Relaxed structures: Fm-3m LaMg3(110) on Pnma Cr3C2(001)

3 cells of LaMg3(110) on 8 of Cr3C2(001), with [1-10] along [100]; the film is strained by +2.9% and −0.4% in the plane and −0.3% along its normal. The learned potential PET-MAD placed the film on the substrate, for up to three pairs of terminations. DFT then relaxed up to 6 Å on each side of the interface, with the rest of the substrate held and the rest of the film rigid, and the same atoms of each slab alone.

The interface (64 C, 96 Cr, 15 La and 45 Mg atoms), relaxed in r2SCAN+rVV10:
220
Lattice="0 5.4321 0 -22.3183 0 0 0 0 35.84" pbc="T T F"
C -20.23 3.154 6.628
C -17.441 3.154 6.628
C -14.651 3.154 6.628
C -11.861 3.154 6.628
C -9.071 3.154 6.628
C -6.281 3.154 6.628
C -3.492 3.154 6.628
C -0.702 3.154 6.628
Cr -21.625 1.8 6.789
Cr -18.835 1.8 6.789
Cr -16.045 1.8 6.789
Cr -13.255 1.8 6.789
Cr -10.465 1.8 6.789
Cr -7.676 1.8 6.789
Cr -4.886 1.8 6.789
Cr -2.096 1.8 6.789
Cr -21.624 4.395 7.171
Cr -18.834 4.395 7.171
Cr -16.044 4.395 7.171
Cr -13.254 4.395 7.171
Cr -10.464 4.395 7.171
Cr -7.675 4.395 7.171
Cr -4.885 4.395 7.171
Cr -2.095 4.395 7.171
C -20.228 0.463 7.359
C -17.439 0.463 7.359
C -14.649 0.463 7.359
C -11.859 0.463 7.359
C -9.069 0.463 7.359
C -6.279 0.463 7.359
C -3.49 0.463 7.359
C -0.7 0.463 7.359
Cr -20.226 2.804 8.717
Cr -17.436 2.804 8.717
Cr -14.647 2.804 8.717
Cr -11.857 2.804 8.717
Cr -9.067 2.804 8.717
Cr -6.277 2.804 8.717
Cr -3.488 2.804 8.717
Cr -0.698 2.804 8.717
Cr -21.624 0.763 8.933
Cr -18.834 0.763 8.933
Cr -16.044 0.763 8.933
Cr -13.255 0.763 8.933
Cr -10.465 0.763 8.933
Cr -7.675 0.763 8.933
Cr -4.885 0.763 8.933
Cr -2.095 0.763 8.933
C -21.622 4.19 9.162
C -18.832 4.19 9.162
C -16.042 4.19 9.162
C -13.252 4.19 9.162
C -10.462 4.19 9.162
C -7.673 4.19 9.162
C -4.883 4.19 9.162
C -2.093 4.19 9.162
C -20.228 1.323 10.296
C -17.438 1.323 10.296
C -14.648 1.323 10.296
C -11.858 1.323 10.296
C -9.069 1.323 10.296
C -6.279 1.323 10.296
C -3.489 1.323 10.296
C -0.699 1.323 10.296
Cr -20.228 4.733 10.516
Cr -17.438 4.733 10.516
Cr -14.649 4.733 10.516
Cr -11.859 4.733 10.516
Cr -9.069 4.733 10.516
Cr -6.279 4.733 10.516
Cr -3.49 4.733 10.516
Cr -0.7 4.733 10.516
Cr -21.623 2.659 10.894
Cr -18.833 2.659 10.894
Cr -16.043 2.659 10.894
Cr -13.254 2.659 10.894
Cr -10.464 2.659 10.894
Cr -7.674 2.659 10.894
Cr -4.884 2.659 10.894
Cr -2.094 2.659 10.894
C -21.621 4.89 12.041
C -18.836 4.894 12.039
C -16.043 4.902 12.035
C -13.251 4.894 12.039
C -10.466 4.89 12.041
C -7.675 4.905 12.037
C -4.884 4.911 12.039
C -2.093 4.906 12.037
Cr -20.229 1.013 12.322
Cr -17.441 1.016 12.316
Cr -14.646 1.017 12.317
Cr -11.858 1.013 12.322
Cr -9.069 1.014 12.322
Cr -6.284 1.023 12.319
Cr -3.485 1.024 12.319
Cr -0.7 1.014 12.322
Cr -17.436 3.736 12.845
Cr -14.651 3.737 12.845
Cr -6.279 3.751 12.85
Cr -3.489 3.751 12.849
Cr -20.229 3.717 12.854
Cr -11.857 3.717 12.855
Cr -9.066 3.734 12.853
Cr -0.703 3.735 12.852
C -21.619 2.17 13.138
C -18.834 2.171 13.142
C -16.044 2.183 13.138
C -13.252 2.171 13.143
C -10.467 2.17 13.14
C -7.677 2.194 13.128
C -4.884 2.191 13.135
C -2.091 2.195 13.128
Cr -4.884 0.009 14.278
Cr -21.631 5.381 14.278
Cr -18.825 5.402 14.262
Cr -16.044 5.421 14.26
Cr -13.262 5.403 14.263
Cr -10.456 5.38 14.279
Cr -7.679 5.399 14.272
Cr -2.089 5.403 14.272
Cr -20.233 2.034 14.714
Cr -11.853 2.035 14.716
Cr -17.444 2.077 14.658
Cr -14.644 2.078 14.658
Cr -9.093 2.052 14.668
Cr -6.274 2.092 14.662
Cr -3.495 2.094 14.66
Cr -0.675 2.054 14.666
C -20.233 4.003 14.862
C -11.853 4.003 14.863
C -9.046 4.039 14.897
C -0.724 4.041 14.895
C -17.405 4.064 14.876
C -14.682 4.065 14.876
C -6.284 4.066 14.892
C -3.483 4.068 14.892
C -18.855 1.362 15.946
C -13.234 1.364 15.945
C -7.697 1.392 15.889
C -2.069 1.401 15.894
C -21.585 1.339 15.986
C -10.501 1.339 15.988
C -16.045 1.506 15.998
C -4.885 1.493 15.986
Cr -18.788 3.471 16.144
Cr -13.3 3.474 16.144
Cr -21.659 3.44 16.175
Cr -10.429 3.44 16.178
Cr -7.647 3.447 16.201
Cr -16.043 3.521 16.231
Cr -4.882 3.541 16.175
Cr -2.121 3.453 16.203
Cr -17.412 0.162 16.333
Cr -14.678 0.165 16.332
Cr -6.302 0.155 16.335
Cr -3.464 0.163 16.334
Cr -20.212 5.342 16.343
Cr -11.876 5.344 16.343
Cr -9.081 0.093 16.395
Cr -0.688 0.096 16.391
La -19.959 1.881 18.313
La -12.161 1.884 18.317
Mg -16.059 1.67 18.557
La -4.911 1.858 18.63
Mg -1.288 1.874 18.647
Mg -8.534 1.894 18.652
Mg -17.933 4.443 18.698
Mg -14.193 4.44 18.698
Mg -6.939 4.531 18.702
Mg -2.881 4.522 18.703
Mg -21.806 4.557 18.719
Mg -10.321 4.564 18.72
Mg -17.983 1.805 21.176
Mg -14.146 1.806 21.175
Mg -21.646 1.847 21.255
Mg -10.485 1.852 21.261
Mg -6.781 1.858 21.339
Mg -3.035 1.853 21.337
Mg -19.81 4.525 21.329
Mg -12.321 4.529 21.33
Mg -4.909 4.594 21.349
La -16.064 4.503 21.432
La -8.61 4.564 21.479
La -1.204 4.559 21.477
La -19.787 1.834 24.003
Mg -16.066 1.835 24.002
La -12.348 1.834 24.003
Mg -8.626 1.835 24.002
La -4.908 1.834 24.003
Mg -1.187 1.835 24.002
Mg -21.611 4.551 24.003
Mg -17.959 4.552 24.003
Mg -14.172 4.551 24.003
Mg -10.52 4.552 24.003
Mg -6.732 4.551 24.003
Mg -3.081 4.552 24.003
Mg -21.673 1.835 26.553
Mg -17.9 1.836 26.555
Mg -14.234 1.835 26.553
Mg -10.461 1.836 26.555
Mg -6.794 1.835 26.553
Mg -3.021 1.836 26.555
Mg -19.786 4.547 26.638
Mg -12.347 4.547 26.638
Mg -4.907 4.547 26.638
La -16.07 4.553 26.666
La -8.631 4.553 26.666
La -1.191 4.553 26.666
Mg -16.071 1.834 29.012
Mg -8.632 1.834 29.012
Mg -1.192 1.834 29.012
La -19.789 1.833 29.135
La -12.35 1.833 29.135
La -4.911 1.833 29.135
Mg -17.887 4.55 29.342
Mg -10.447 4.55 29.342
Mg -3.008 4.55 29.342
Mg -21.69 4.551 29.346
Mg -14.251 4.551 29.346
Mg -6.811 4.551 29.346

The strained slab of Fm-3m LaMg3(110) alone (15 La and 45 Mg atoms), relaxed in r2SCAN+rVV10:
60
Lattice="0 5.4321 0 -22.3183 0 0 0 0 24" pbc="T T F"
Mg -21.695 4.579 6.546
Mg -17.884 4.579 6.546
Mg -14.256 4.58 6.545
Mg -10.445 4.58 6.546
Mg -6.816 4.58 6.546
Mg -3.004 4.58 6.545
La -19.79 1.863 6.705
La -12.35 1.864 6.704
La -4.91 1.864 6.704
Mg -16.07 1.863 6.91
Mg -8.631 1.864 6.91
Mg -1.191 1.863 6.91
Mg -19.79 4.58 9.31
La -16.069 4.58 9.285
Mg -12.35 4.58 9.31
La -8.63 4.58 9.285
Mg -4.91 4.58 9.31
La -1.19 4.58 9.286
Mg -21.656 1.864 9.383
Mg -17.923 1.863 9.383
Mg -14.217 1.864 9.383
Mg -10.484 1.864 9.383
Mg -6.777 1.864 9.382
Mg -3.044 1.864 9.383
La -19.79 1.863 12.007
Mg -16.069 1.864 12.006
La -12.351 1.863 12.007
Mg -8.629 1.864 12.006
La -4.911 1.863 12.007
Mg -1.19 1.864 12.006
Mg -21.614 4.579 12.008
Mg -17.963 4.581 12.007
Mg -14.175 4.579 12.008
Mg -10.523 4.581 12.007
Mg -6.736 4.579 12.008
Mg -3.084 4.581 12.007
Mg -21.676 1.864 14.557
Mg -17.904 1.865 14.559
Mg -14.237 1.864 14.557
Mg -10.464 1.865 14.559
Mg -6.797 1.864 14.557
Mg -3.025 1.865 14.559
Mg -19.789 4.576 14.642
Mg -12.35 4.576 14.642
Mg -4.91 4.576 14.642
La -16.073 4.582 14.67
La -8.634 4.582 14.67
La -1.195 4.582 14.67
Mg -16.075 1.863 17.017
Mg -8.635 1.863 17.017
Mg -1.196 1.863 17.017
La -19.793 1.861 17.139
La -12.353 1.861 17.139
La -4.914 1.861 17.139
Mg -21.693 4.58 17.35
Mg -17.89 4.579 17.347
Mg -14.254 4.58 17.35
Mg -10.451 4.579 17.347
Mg -6.814 4.58 17.35
Mg -3.011 4.579 17.347

The interface (64 C, 96 Cr, 15 La and 45 Mg atoms), relaxed in r2SCAN+rVV10:
220
Lattice="0 5.4321 0 -22.3183 0 0 0 0 35.84" pbc="T T F"
Cr -21.619 5.384 6.699
Cr -18.829 5.384 6.699
Cr -16.039 5.384 6.699
Cr -13.25 5.384 6.699
Cr -10.46 5.384 6.699
Cr -7.67 5.384 6.699
Cr -4.88 5.384 6.699
Cr -2.09 5.384 6.699
Cr -20.23 1.985 6.874
Cr -17.44 1.985 6.874
Cr -14.65 1.985 6.874
Cr -11.861 1.985 6.874
Cr -9.071 1.985 6.874
Cr -6.281 1.985 6.874
Cr -3.491 1.985 6.874
Cr -0.701 1.985 6.874
C -20.224 4.061 7.124
C -17.434 4.061 7.124
C -14.645 4.061 7.124
C -11.855 4.061 7.124
C -9.065 4.061 7.124
C -6.275 4.061 7.124
C -3.486 4.061 7.124
C -0.696 4.061 7.124
C -21.623 1.438 8.153
C -18.833 1.438 8.153
C -16.044 1.438 8.153
C -13.254 1.438 8.153
C -10.464 1.438 8.153
C -7.674 1.438 8.153
C -4.884 1.438 8.153
C -2.095 1.438 8.153
Cr -21.62 3.42 8.366
Cr -18.83 3.42 8.366
Cr -16.041 3.42 8.366
Cr -13.251 3.42 8.366
Cr -10.461 3.42 8.366
Cr -7.671 3.42 8.366
Cr -4.881 3.42 8.366
Cr -2.092 3.42 8.366
Cr -20.226 0.064 8.754
Cr -17.436 0.064 8.754
Cr -14.646 0.064 8.754
Cr -11.856 0.064 8.754
Cr -9.067 0.064 8.754
Cr -6.277 0.064 8.754
Cr -3.487 0.064 8.754
Cr -0.697 0.064 8.754
C -20.225 3.276 9.933
C -17.435 3.276 9.933
C -14.646 3.276 9.933
C -11.856 3.276 9.933
C -9.066 3.276 9.933
C -6.276 3.276 9.933
C -3.486 3.276 9.933
C -0.697 3.276 9.933
Cr -21.621 1.73 10.2
Cr -18.831 1.73 10.2
Cr -16.041 1.73 10.2
Cr -13.251 1.73 10.2
Cr -10.461 1.73 10.2
Cr -7.672 1.73 10.2
Cr -4.882 1.73 10.2
Cr -2.092 1.73 10.2
Cr -21.621 4.431 10.739
Cr -18.831 4.431 10.739
Cr -16.041 4.431 10.739
Cr -13.252 4.431 10.739
Cr -10.462 4.431 10.739
Cr -7.672 4.431 10.739
Cr -4.882 4.431 10.739
Cr -2.093 4.431 10.739
C -20.226 0.556 11.004
C -17.436 0.556 11.004
C -14.646 0.556 11.004
C -11.856 0.556 11.004
C -9.066 0.556 11.004
C -6.277 0.556 11.004
C -3.487 0.556 11.004
C -0.697 0.556 11.004
Cr -20.231 2.807 12.182
Cr -17.445 2.803 12.174
Cr -14.637 2.803 12.174
Cr -11.851 2.807 12.181
Cr -9.069 2.808 12.181
Cr -6.274 2.808 12.178
Cr -3.49 2.808 12.178
Cr -0.695 2.808 12.181
Cr -21.616 0.744 12.534
Cr -18.843 0.742 12.531
Cr -16.041 0.743 12.521
Cr -13.239 0.742 12.53
Cr -10.465 0.744 12.534
Cr -7.671 0.745 12.529
Cr -4.882 0.747 12.527
Cr -2.093 0.745 12.528
C -16.041 4.154 12.747
C -4.882 4.159 12.748
C -21.619 4.156 12.763
C -18.841 4.154 12.756
C -13.241 4.154 12.756
C -10.463 4.156 12.763
C -7.673 4.156 12.755
C -2.091 4.156 12.755
C -17.446 1.318 13.842
C -14.637 1.318 13.842
C -0.695 1.323 13.85
C -20.231 1.308 13.879
C -11.851 1.308 13.878
C -9.069 1.323 13.851
C -6.276 1.318 13.861
C -3.488 1.318 13.86
Cr -20.229 4.724 14.138
Cr -17.446 4.722 14.101
Cr -14.637 4.722 14.101
Cr -11.853 4.724 14.137
Cr -9.068 4.734 14.109
Cr -6.274 4.728 14.117
Cr -3.491 4.728 14.116
Cr -0.696 4.734 14.109
Cr -18.849 2.655 14.34
Cr -16.041 2.661 14.305
Cr -13.234 2.655 14.338
Cr -7.671 2.66 14.333
Cr -4.882 2.663 14.322
Cr -2.093 2.66 14.332
Cr -21.619 2.658 14.36
Cr -10.463 2.659 14.36
C -21.619 5.03 15.647
C -16.041 5.015 15.578
C -10.463 5.03 15.646
C -7.65 5.029 15.618
C -4.882 5.011 15.611
C -2.114 5.028 15.616
C -18.832 5.027 15.654
C -13.251 5.028 15.654
Cr -20.229 1.082 15.936
Cr -17.445 1.069 15.885
Cr -14.638 1.07 15.885
Cr -11.854 1.082 15.936
Cr -9.063 1.074 15.901
Cr -6.272 1.07 15.928
Cr -3.492 1.07 15.928
Cr -0.701 1.074 15.9
C -16.041 2.343 16.296
Cr -20.22 3.693 16.331
Cr -17.432 3.704 16.259
Cr -14.649 3.703 16.259
Cr -11.863 3.694 16.33
Cr -9.048 3.742 16.275
Cr -6.267 3.696 16.303
Cr -3.498 3.696 16.302
Cr -0.717 3.742 16.274
C -7.659 2.346 16.376
C -4.882 2.346 16.381
C -2.106 2.346 16.372
C -21.643 2.334 16.488
C -18.821 2.33 16.468
C -13.261 2.331 16.462
C -10.44 2.334 16.486
Mg -21.577 5.235 18.231
Mg -18.458 5.22 18.191
Mg -13.643 5.22 18.195
Mg -10.518 5.237 18.232
Mg -7.101 5.214 18.325
Mg -2.69 5.21 18.336
Mg -4.89 2.362 18.613
La -16.057 2.218 18.756
Mg -19.755 2.429 18.759
Mg -12.354 2.43 18.755
La -8.721 2.471 18.8
La -1.063 2.468 18.795
La -4.896 5.048 21.036
La -19.789 5.138 21.197
La -12.312 5.14 21.197
Mg -8.642 5.136 21.241
Mg -1.144 5.133 21.242
Mg -6.687 2.327 21.345
Mg -3.1 2.327 21.341
Mg -16.053 5.068 21.317
Mg -21.546 2.408 21.425
Mg -17.97 2.402 21.372
Mg -14.137 2.403 21.369
Mg -10.561 2.41 21.425
Mg -19.772 2.387 23.93
La -16.054 2.386 23.931
Mg -12.333 2.387 23.93
La -8.615 2.386 23.931
Mg -4.893 2.387 23.93
La -1.175 2.386 23.931
Mg -21.666 5.103 23.931
Mg -17.878 5.102 23.932
Mg -14.227 5.103 23.931
Mg -10.439 5.102 23.932
Mg -6.787 5.103 23.931
Mg -3 5.102 23.932
Mg -21.607 2.388 26.483
Mg -17.94 2.387 26.481
Mg -14.168 2.388 26.483
Mg -10.501 2.387 26.481
Mg -6.728 2.388 26.483
Mg -3.062 2.387 26.481
La -19.777 5.105 26.594
Mg -16.053 5.098 26.567
La -12.338 5.105 26.594
Mg -8.614 5.098 26.567
La -4.898 5.105 26.594
Mg -1.175 5.098 26.567
Mg -19.778 2.386 28.941
Mg -12.339 2.386 28.941
Mg -4.899 2.386 28.941
La -16.057 2.384 29.064
La -8.617 2.384 29.064
La -1.178 2.384 29.064
Mg -21.594 5.101 29.271
Mg -17.957 5.102 29.274
Mg -14.154 5.101 29.271
Mg -10.518 5.102 29.274
Mg -6.715 5.101 29.271
Mg -3.079 5.102 29.274
